Relaxed crystal structures

Ga2N (R-3m), relaxed in r2SCAN:
{"group": "R-3m", "cell": {"a": 3.251, "c": 27.903}, "sites": [["Ga", "6c", 0, 0, 0.0442], ["Ga", "6c", 0, 0, 0.1949], ["N", "6c", 0, 0, 0.2621]]}

Ga2N (P3m1), relaxed in r2SCAN:
{"group": "P3m1", "cell": {"a": 3.195, "c": 119.948}, "sites": [["Ga", "1a", 0, 0, 0], ["N", "1b", "1/3", "-1/3", 0.0328], ["Ga", "1b", "1/3", "2/3", 0.0163], ["N", "1a", 0, 1, 0.0543], ["Ga", "1a", 0, 0, 0.038], ["N", "1b", "1/3", "-1/3", 0.0759], ["Ga", "1b", "1/3", "2/3", 0.0596], ["N", "1a", 0, 1, 0.0975], ["Ga", "1a", 0, 0, 0.0812], ["N", "1b", "1/3", "-1/3", 0.119], ["Ga", "1b", "1/3", "2/3", 0.1028], ["N", "1a", 0, 1, 0.1406], ["Ga", "1a", 0, 0, 0.1243], ["N", "1b", "1/3", "-1/3", 0.1622], ["Ga", "1b", "1/3", "2/3", 0.1459], ["N", "1a", 0, 1, 0.1838], ["Ga", "1a", 0, 0, 0.1675], ["N", "1b", "1/3", "-1/3", 0.2053], ["Ga", "1b", "1/3", "2/3", 0.1891], ["N", "1a", 0, 1, 0.2269], ["Ga", "1a", 0, 0, 0.2106], ["N", "1b", "1/3", "-1/3", 0.2485], ["Ga", "1b", "1/3", "2/3", 0.2322], ["N", "1a", 0, 1, 0.2701], ["Ga", "1a", 0, 0, 0.2538], ["N", "1b", "1/3", "-1/3", 0.2916], ["Ga", "1b", "1/3", "2/3", 0.2753], ["N", "1a", 0, 1, 0.3132], ["Ga", "1a", 0, 0, 0.2969], ["N", "1b", "1/3", "-1/3", 0.3348], ["Ga", "1b", "1/3", "2/3", 0.3185], ["N", "1a", 0, 1, 0.3563], ["Ga", "1a", 0, 0, 0.3401], ["N", "1b", "1/3", "-1/3", 0.3779], ["Ga", "1b", "1/3", "2/3", 0.3616], ["N", "1a", 0, 1, 0.3995], ["Ga", "1a", 0, 0, 0.3832], ["N", "1b", "1/3", "-1/3", 0.4211], ["Ga", "1b", "1/3", "2/3", 0.4048], ["N", "1a", 0, 1, 0.4426], ["Ga", "1a", 0, 0, 0.4264], ["N", "1b", "1/3", "-1/3", 0.4642], ["Ga", "1b", "1/3", "2/3", 0.4479], ["N", "1a", 0, 1, 0.4858], ["Ga", "1a", 0, 0, 0.4695], ["N", "1b", "1/3", "-1/3", 0.5074], ["Ga", "1b", "1/3", "2/3", 0.4911], ["N", "1a", 0, 1, 0.5289], ["Ga", "1a", 0, 0, 0.5126], ["N", "1b", "1/3", "-1/3", 0.5505], ["Ga", "1b", "1/3", "2/3", 0.5342], ["N", "1a", 0, 1, 0.5721], ["Ga", "1a", 0, 0, 0.5558], ["Ga", "1b", "1/3", "-1/3", 0.5776], ["Ga", "1b", "1/3", "2/3", 0.5985], ["Ga", "1a", 1, 0, 0.6144], ["Ga", "1c", "-1/3", "1/3", 0.631], ["Ga", "1b", "1/3", "2/3", 0.6474], ["Ga", "1a", 1, 0, 0.664], ["Ga", "1c", "-1/3", "1/3", 0.6804], ["Ga", "1b", "1/3", "2/3", 0.6971], ["Ga", "1a", 1, 0, 0.7137], ["Ga", "1c", "-1/3", "1/3", 0.7303], ["Ga", "1b", "1/3", "2/3", 0.747], ["Ga", "1a", 1, 0, 0.7637], ["Ga", "1c", "-1/3", "1/3", 0.7804], ["Ga", "1b", "1/3", "2/3", 0.7972], ["Ga", "1a", 1, 0, 0.8139], ["Ga", "1c", "-1/3", "1/3", 0.8306], ["Ga", "1b", "1/3", "2/3", 0.8473], ["Ga", "1a", 1, 0, 0.864], ["Ga", "1c", "-1/3", "1/3", 0.8806], ["Ga", "1b", "1/3", "2/3", 0.8974], ["Ga", "1a", 1, 0, 0.9141], ["Ga", "1c", "-1/3", "1/3", 0.9309], ["Ga", "1b", "1/3", "2/3", 0.948], ["Ga", "1a", 1, 0, 0.965], ["Ga", "1c", "2/3", "1/3", 0.9824]]}

Ga2N (P21212), relaxed in r2SCAN:
{"group": "P2_12_12", "cell": {"a": 4.48, "b": 4.483, "c": 54.497}, "sites": [["N", "2a", 0, 0, 0], ["N", "2b", 0, 0.5, 0.0414], ["N", "2b", 0, 0.5, 0.9586], ["N", "2a", 0, 0, 0.0828], ["N", "2a", 0, 0, 0.9171], ["N", "2b", 0, 0.5, 0.1243], ["N", "2b", 0, 0.5, 0.8757], ["N", "2a", 0, 0, 0.1657], ["N", "2a", 0, 0, 0.8343], ["N", "2b", 0, 0.5, 0.2071], ["N", "2b", 0, 0.5, 0.7929], ["N", "2a", 0, 0, 0.2485], ["N", "2a", 0, 0, 0.7513], ["Ga", "4c", 0.25, 0.25, 0.0207], ["Ga", "4c", 0.25, 0.75, 0.0621], ["Ga", "4c", 0.25, 0.25, 0.1036], ["Ga", "4c", 0.25, 0.75, 0.145], ["Ga", "4c", 0.25, 0.2499, 0.1864], ["Ga", "4c", 0.2502, 0.7495, 0.2278], ["Ga", "4c", 0.2499, 0.2468, 0.271], ["Ga", "4c", 0.2576, 0.7407, 0.3022], ["Ga", "4c", 0.2492, 0.8332, 0.3474], ["Ga", "4c", 0.2516, 0.3338, 0.3736], ["Ga", "4c", 0.2502, 0.1644, 0.4171], ["Ga", "4c", 0.2489, 0.6644, 0.4435], ["Ga", "4c", 0.2502, 0.8362, 0.4869]]}

Ga2N (P2221), relaxed in r2SCAN:
{"group": "P222_1", "cell": {"a": 53.871, "b": 4.512, "c": 4.484}, "sites": [["N", "2c", 0, 0.25, 0.25], ["N", "4e", 0.0417, 0.25, 0.75], ["N", "4e", 0.0835, 0.25, 0.25], ["N", "4e", 0.1252, 0.25, 0.75], ["N", "4e", 0.167, 0.25, 0.2501], ["N", "4e", 0.2087, 0.25, 0.7506], ["N", "4e", 0.2505, 0.2508, 0.2529], ["Ga", "2a", 0.0209, 0, 0], ["Ga", "2b", 0.9791, 0.5, 0], ["Ga", "2a", 0.9374, 0, 0], ["Ga", "2b", 0.0626, 0.5, 0], ["Ga", "2a", 0.1044, 0, 0], ["Ga", "2b", 0.8956, 0.5, 0], ["Ga", "2a", 0.8539, 0, 0], ["Ga", "2b", 0.1461, 0.5, 0], ["Ga", "2a", 0.1878, 0, 0], ["Ga", "2b", 0.8121, 0.5, 0], ["Ga", "2a", 0.7705, 0, 0], ["Ga", "2b", 0.2297, 0.5, 0], ["Ga", "2a", 0.2711, 0, 0], ["Ga", "2b", 0.7272, 0.5, 0], ["Ga", "4e", 0.3097, 0.2655, 0.8118], ["Ga", "4e", 0.3372, 0.2412, 0.3232], ["Ga", "4e", 0.3816, 0.2488, 0.1627], ["Ga", "4e", 0.4078, 0.2513, 0.6616], ["Ga", "4e", 0.4516, 0.2494, 0.8367], ["Ga", "4e", 0.4781, 0.2501, 0.3366]]}

Ga2N (P2221), relaxed in r2SCAN:
{"group": "P222_1", "cell": {"a": 46.255, "b": 4.492, "c": 4.492}, "sites": [["N", "2c", 0, 0.25, 0.25], ["N", "4e", 0.0487, 0.25, 0.75], ["N", "4e", 0.0974, 0.25, 0.25], ["N", "4e", 0.1461, 0.25, 0.75], ["N", "4e", 0.1948, 0.2501, 0.25], ["N", "4e", 0.2435, 0.2491, 0.7497], ["Ga", "2a", 0.0243, 0, 0], ["Ga", "2b", 0.9757, 0.5, 0], ["Ga", "2a", 0.927, 0, 0], ["Ga", "2b", 0.073, 0.5, 0], ["Ga", "2a", 0.1217, 0, 0], ["Ga", "2b", 0.8783, 0.5, 0], ["Ga", "2a", 0.8296, 0, 0], ["Ga", "2b", 0.1704, 0.5, 0], ["Ga", "2a", 0.2191, 0, 0], ["Ga", "2b", 0.7809, 0.5, 0], ["Ga", "2a", 0.7312, 0, 0], ["Ga", "2b", 0.2682, 0.5, 0], ["Ga", "4e", 0.3108, 0.303, 0.2934], ["Ga", "4e", 0.3618, 0.2426, 0.161], ["Ga", "4e", 0.3926, 0.2539, 0.6648], ["Ga", "4e", 0.4437, 0.2501, 0.8343], ["Ga", "4e", 0.4745, 0.2501, 0.3346]]}

Ga2N (C2221), relaxed in r2SCAN:
{"group": "C222_1", "cell": {"a": 109.116, "b": 4.493, "c": 4.492}, "sites": [["N", "4b", 0, 0.25, 0.25], ["N", "8c", 0.0206, 0.25, 0.75], ["N", "8c", 0.0413, 0.25, 0.25], ["N", "8c", 0.0619, 0.25, 0.75], ["N", "8c", 0.0825, 0.25, 0.25], ["N", "8c", 0.1032, 0.2502, 0.75], ["N", "8c", 0.1238, 0.249, 0.2497], ["Ga", "4a", 0.0103, 0, 0], ["Ga", "4a", 0.4897, 0, 0], ["Ga", "4a", 0.9691, 0, 0], ["Ga", "4a", 0.5309, 0, 0], ["Ga", "4a", 0.0516, 0, 0], ["Ga", "4a", 0.4484, 0, 0], ["Ga", "4a", 0.9278, 0, 0], ["Ga", "4a", 0.5722, 0, 0], ["Ga", "4a", 0.0929, 0, 0], ["Ga", "4a", 0.4072, 0, 0], ["Ga", "4a", 0.8865, 0, 0], ["Ga", "4a", 0.6135, 0, 0], ["Ga", "4a", 0.1346, 0, 0], ["Ga", "4a", 0.3657, 0, 0], ["Ga", "8c", 0.1524, 0.3035, 0.793], ["Ga", "8c", 0.174, 0.243, 0.662], ["Ga", "8c", 0.1871, 0.2537, 0.1656], ["Ga", "8c", 0.2088, 0.2491, 0.3344], ["Ga", "8c", 0.2218, 0.2511, 0.8345], ["Ga", "8c", 0.2435, 0.2494, 0.6653]]}

Ga2N (I-42d), relaxed in r2SCAN:
{"group": "I-42d", "cell": {"a": 4.023, "c": 10.165}, "sites": [["N", "4a", 0, 0, 0], ["Ga", "8d", 0.2893, 0.25, 0.125]]}

Ga2N (P3m1), relaxed in r2SCAN:
{"group": "P3m1", "cell": {"a": 3.184, "c": 124.288}, "sites": [["Ga", "1a", 0, 0, 0], ["N", "1a", 0, 0, 0.0158], ["Ga", "1b", "1/3", "2/3", 0.0209], ["N", "1b", "1/3", "2/3", 0.0366], ["Ga", "1a", 0, 0, 0.0418], ["N", "1a", 0, 0, 0.0575], ["Ga", "1b", "1/3", "2/3", 0.0627], ["N", "1b", "1/3", "2/3", 0.0784], ["Ga", "1a", 0, 0, 0.0835], ["N", "1a", 0, 0, 0.0992], ["Ga", "1b", "1/3", "2/3", 0.1044], ["N", "1b", "1/3", "2/3", 0.1201], ["Ga", "1a", 0, 0, 0.1252], ["N", "1a", 0, 0, 0.1409], ["Ga", "1b", "1/3", "2/3", 0.1461], ["N", "1b", "1/3", "2/3", 0.1618], ["Ga", "1a", 0, 0, 0.1669], ["N", "1a", 0, 0, 0.1826], ["Ga", "1b", "1/3", "2/3", 0.1878], ["N", "1b", "1/3", "2/3", 0.2035], ["Ga", "1a", 0, 0, 0.2086], ["N", "1a", 0, 0, 0.2243], ["Ga", "1b", "1/3", "2/3", 0.2295], ["N", "1b", "1/3", "2/3", 0.2452], ["Ga", "1a", 0, 0, 0.2503], ["N", "1a", 0, 0, 0.266], ["Ga", "1b", "1/3", "2/3", 0.2712], ["N", "1b", "1/3", "2/3", 0.2869], ["Ga", "1a", 0, 0, 0.292], ["N", "1a", 0, 0, 0.3077], ["Ga", "1b", "1/3", "2/3", 0.3129], ["N", "1b", "1/3", "2/3", 0.3286], ["Ga", "1a", 0, 0, 0.3338], ["N", "1a", 0, 0, 0.3495], ["Ga", "1b", "1/3", "2/3", 0.3546], ["N", "1b", "1/3", "2/3", 0.3703], ["Ga", "1a", 0, 0, 0.3755], ["N", "1a", 0, 0, 0.3912], ["Ga", "1b", "1/3", "2/3", 0.3963], ["N", "1b", "1/3", "2/3", 0.412], ["Ga", "1a", 0, 0, 0.4172], ["N", "1a", 0, 0, 0.4329], ["Ga", "1b", "1/3", "2/3", 0.438], ["N", "1b", "1/3", "2/3", 0.4537], ["Ga", "1a", 0, 0, 0.4589], ["N", "1a", 0, 0, 0.4746], ["Ga", "1b", "1/3", "2/3", 0.4797], ["N", "1b", "1/3", "2/3", 0.4954], ["Ga", "1a", 0, 0, 0.5006], ["N", "1a", 0, 0, 0.5163], ["Ga", "1b", "1/3", "2/3", 0.5215], ["N", "1b", "1/3", "2/3", 0.5372], ["Ga", "1a", 0, 0, 0.5425], ["Ga", "1a", 0, 0, 0.5626], ["Ga", "1b", "1/3", "2/3", 0.5774], ["Ga", "1b", "1/3", "2/3", 0.5972], ["Ga", "1c", "2/3", "1/3", 0.6122], ["Ga", "1c", "2/3", "1/3", 0.6322], ["Ga", "1a", 0, 0, 0.6474], ["Ga", "1a", 0, 0, 0.6675], ["Ga", "1b", "1/3", "2/3", 0.6828], ["Ga", "1b", "1/3", "2/3", 0.7029], ["Ga", "1c", "2/3", "1/3", 0.7181], ["Ga", "1c", "2/3", "1/3", 0.7382], ["Ga", "1a", 0, 0, 0.7534], ["Ga", "1a", 0, 0, 0.7735], ["Ga", "1b", "1/3", "2/3", 0.7887], ["Ga", "1b", "1/3", "2/3", 0.8088], ["Ga", "1c", "2/3", "1/3", 0.824], ["Ga", "1c", "2/3", "1/3", 0.8441], ["Ga", "1a", 0, 0, 0.8593], ["Ga", "1a", 0, 0, 0.8794], ["Ga", "1b", "1/3", "2/3", 0.8946], ["Ga", "1b", "1/3", "2/3", 0.9148], ["Ga", "1c", "2/3", "1/3", 0.9299], ["Ga", "1c", "2/3", "1/3", 0.95], ["Ga", "1b", "1/3", "2/3", 0.9651], ["Ga", "1b", "1/3", "2/3", 0.9856]]}

Ga2N (C2221), relaxed in r2SCAN:
{"group": "C222_1", "cell": {"a": 108.894, "b": 4.488, "c": 4.503}, "sites": [["N", "4a", 0.1261, 0, 0], ["N", "4a", 0.1674, 0, 0], ["N", "4a", 0.2087, 0, 0], ["N", "4a", 0.25, 0, 0], ["N", "4a", 0.2913, 0, 0], ["N", "4a", 0.3327, 0, 0], ["N", "4a", 0.3741, 0, 0], ["N", "4a", 0.6468, 0, 0], ["N", "4a", 0.688, 0, 0], ["N", "4a", 0.7293, 0, 0], ["N", "4a", 0.7707, 0, 0], ["N", "4a", 0.812, 0, 0], ["N", "4a", 0.8534, 0, 0], ["Ga", "8c", 0.2397, 0.25, 0.25], ["Ga", "8c", 0.219, 0.25, 0.75], ["Ga", "8c", 0.1983, 0.25, 0.25], ["Ga", "8c", 0.1777, 0.2502, 0.7501], ["Ga", "8c", 0.157, 0.249, 0.2507], ["Ga", "8c", 0.1363, 0.2528, 0.7526], ["Ga", "8c", 0.1156, 0.2098, 0.2881], ["Ga", "8c", 0.0936, 0.2577, 0.1616], ["Ga", "8c", 0.0806, 0.2466, 0.6667], ["Ga", "8c", 0.0588, 0.2508, 0.8347], ["Ga", "8c", 0.0457, 0.2493, 0.3353], ["Ga", "8c", 0.024, 0.2499, 0.1643], ["Ga", "8c", 0.0109, 0.2503, 0.6645]]}

Ga2N (P21), relaxed in r2SCAN:
{"group": "P2_1", "cell": {"a": 4.504, "b": 4.496, "c": 33.332, "beta": 90.78}, "sites": [["Ga", "2a", 0.0189, 0, 0.1685], ["Ga", "2a", 0.1076, 0.9494, 0.9355], ["Ga", "2a", 0.1578, 0.7587, 0.0086], ["Ga", "2a", 0.2075, 0.7424, 0.2304], ["Ga", "2a", 0.231, 0.229, 0.2975], ["Ga", "2a", 0.2359, 0.7281, 0.3651], ["Ga", "2a", 0.2433, 0.2278, 0.4325], ["Ga", "2a", 0.2499, 0.7277, 0.5], ["Ga", "2a", 0.2569, 0.2276, 0.5674], ["Ga", "2a", 0.2632, 0.7274, 0.6349], ["Ga", "2a", 0.2661, 0.7192, 0.7715], ["Ga", "2a", 0.2722, 0.2268, 0.7022], ["Ga", "2a", 0.3008, 0.2405, 0.1061], ["Ga", "2a", 0.3478, 0.2658, 0.8776], ["Ga", "2a", 0.4142, 0.4416, 0.1746], ["Ga", "2a", 0.4196, 0.4508, 0.9505], ["N", "2a", 0.0034, 0.4777, 0.5337], ["N", "2a", 0.0103, 0.9778, 0.6012], ["N", "2a", 0.0166, 0.478, 0.6688], ["N", "2a", 0.0261, 0.9781, 0.7359], ["N", "2a", 0.4787, 0.9774, 0.2638], ["N", "2a", 0.4825, 0.4774, 0.3316], ["N", "2a", 0.4899, 0.9777, 0.3988], ["N", "2a", 0.4966, 0.4777, 0.4663]]}

Ga2N (P21), no spin, relaxed in r2SCAN:
{"group": "P2_1", "cell": {"a": 4.493, "b": 4.487, "c": 50.22, "beta": 91.09}, "sites": [["Ga", "2a", 0.1481, 0.7641, 0.0063], ["Ga", "2a", 0.5944, 0.9379, 0.032], ["Ga", "2a", 0.8923, 0.4377, 0.0443], ["Ga", "2a", 0.3359, 0.2609, 0.07], ["Ga", "2a", 0.6333, 0.7615, 0.0824], ["Ga", "2a", 0.0689, 0.9461, 0.1088], ["Ga", "2a", 0.3702, 0.4436, 0.1199], ["Ga", "2a", 0.7857, 0.2361, 0.1471], ["Ga", "2a", 0.123, 0.759, 0.1581], ["Ga", "2a", 0.4898, -0.0062, 0.189], ["Ga", "2a", 0.883, 0.4346, 0.1933], ["Ga", "2a", 0.6786, 0.7347, 0.2308], ["Ga", "2a", 0.2039, 0.2116, 0.2296], ["Ga", "2a", 0.7038, 0.2218, 0.2755], ["Ga", "2a", 0.2009, 0.7196, 0.2757], ["Ga", "2a", 0.7115, 0.7209, 0.3205], ["Ga", "2a", 0.2124, 0.2202, 0.3205], ["Ga", "2a", 0.7215, 0.2206, 0.3654], ["Ga", "2a", 0.2214, 0.7205, 0.3654], ["Ga", "2a", 0.7309, 0.7206, 0.4102], ["Ga", "2a", 0.231, 0.2205, 0.4102], ["Ga", "2a", 0.7405, 0.2206, 0.4551], ["Ga", "2a", 0.2405, 0.7206, 0.4551], ["Ga", "2a", 0.75, 0.7206, 0.5], ["N", "2a", 0.9501, 0.9705, 0.2531], ["N", "2a", 0.4457, 0.4707, 0.2532], ["N", "2a", 0.9568, 0.4704, 0.2982], ["N", "2a", 0.4576, 0.9708, 0.298], ["N", "2a", 0.9668, 0.9705, 0.3429], ["N", "2a", 0.4666, 0.4706, 0.3429], ["N", "2a", 0.9762, 0.4706, 0.3878], ["N", "2a", 0.4762, 0.9706, 0.3878], ["N", "2a", 0.9857, 0.9706, 0.4327], ["N", "2a", 0.4857, 0.4706, 0.4327], ["N", "2a", 0.9952, 0.4706, 0.4776], ["N", "2a", 0.4952, 0.9706, 0.4776]]}
